Relaxed surfaces of TaCo2B2 (C2/m)

Miller indices refer to the conventional cell with roughly a = 10.4 Å, b = 3.1 Å, c = 6.2 Å, beta = 105.7°. A slab's termination, or an adsorbate's site, needn't be the most stable one. Unless it was free, the lattice is the bulk crystal's, which may come from another functional.

A (001) slab (16 B, 16 Co and 8 Ta atoms), relaxed in r2SCAN:
40
Lattice="5.3766 0 0 -1.8622 6.0861 0 0 0 25.6149" pbc="T T F"
Co 2.995 0.951 7.542
Co 2.064 3.994 7.542
Co 0.174 1.747 7.676
Co -0.757 4.79 7.676
B 3.801 2.867 8.078
B 2.87 5.91 8.078
B 2.187 2.365 8.737
B 1.256 5.408 8.737
Ta 1.239 0.406 9.579
Ta 0.308 3.449 9.579
Ta 3.966 1.254 9.93
Ta 3.035 4.297 9.93
B 2.103 2.336 10.81
B 1.172 5.379 10.81
B 0.442 1.834 11.431
B -0.489 4.877 11.431
Co 4.087 2.968 11.86
Co 3.156 6.011 11.86
Co 2.149 0.683 12.05
Co 1.217 3.726 12.05
Co 0.305 1.816 13.565
Co -0.626 4.859 13.565
Co 2.812 2.574 13.755
Co 1.88 5.617 13.755
B 2.011 0.665 14.184
B 1.08 3.708 14.184
B 0.35 0.163 14.805
B -0.581 3.206 14.805
Ta 3.864 1.245 15.685
Ta 2.933 4.288 15.685
Ta 1.214 2.093 16.035
Ta 0.283 5.136 16.035
B 0.266 0.134 16.878
B -0.665 3.177 16.878
B 3.098 2.675 17.537
B 2.166 5.718 17.537
Co 2.279 0.752 17.939
Co 1.348 3.795 17.939
Co 4.835 1.548 18.073
Co 3.904 4.591 18.073
